Relaxed crystal structures

LiLaCdAs2 (P3m1), relaxed in r2SCAN:
{"group": "P3m1", "cell": {"a": 4.411, "c": 7.139}, "sites": [["La", "1a", 0, 0, 0], ["As", "1b", "1/3", "2/3", 0.234], ["As", "1c", "2/3", "1/3", 0.7483], ["Cd", "1b", "1/3", "2/3", 0.607], ["Li", "1c", "2/3", "1/3", 0.3595]]}

LiYCdAs2 (P3m1), relaxed in r2SCAN:
{"group": "P3m1", "cell": {"a": 4.273, "c": 6.983}, "sites": [["Y", "1a", 0, 0, 0], ["As", "1b", "1/3", "2/3", 0.2216], ["As", "1c", "2/3", "1/3", 0.758], ["Cd", "1b", "1/3", "2/3", 0.6025], ["Li", "1c", "2/3", "1/3", 0.3512]]}

Sr3Cd2As4 (C2/m), relaxed in r2SCAN:
{"group": "C2/m", "cell": {"a": 17.174, "b": 4.472, "c": 7.132, "beta": 117.96}, "sites": [["Sr", "2d", 0, 0.5, 0.5], ["Sr", "4i", 0.6413, 0, 0.2089], ["Cd", "4i", 0.831, 0, 0.1357], ["As", "4i", 0.2923, 0, 0.2936], ["As", "4i", 0.9989, 0, 0.174]]}
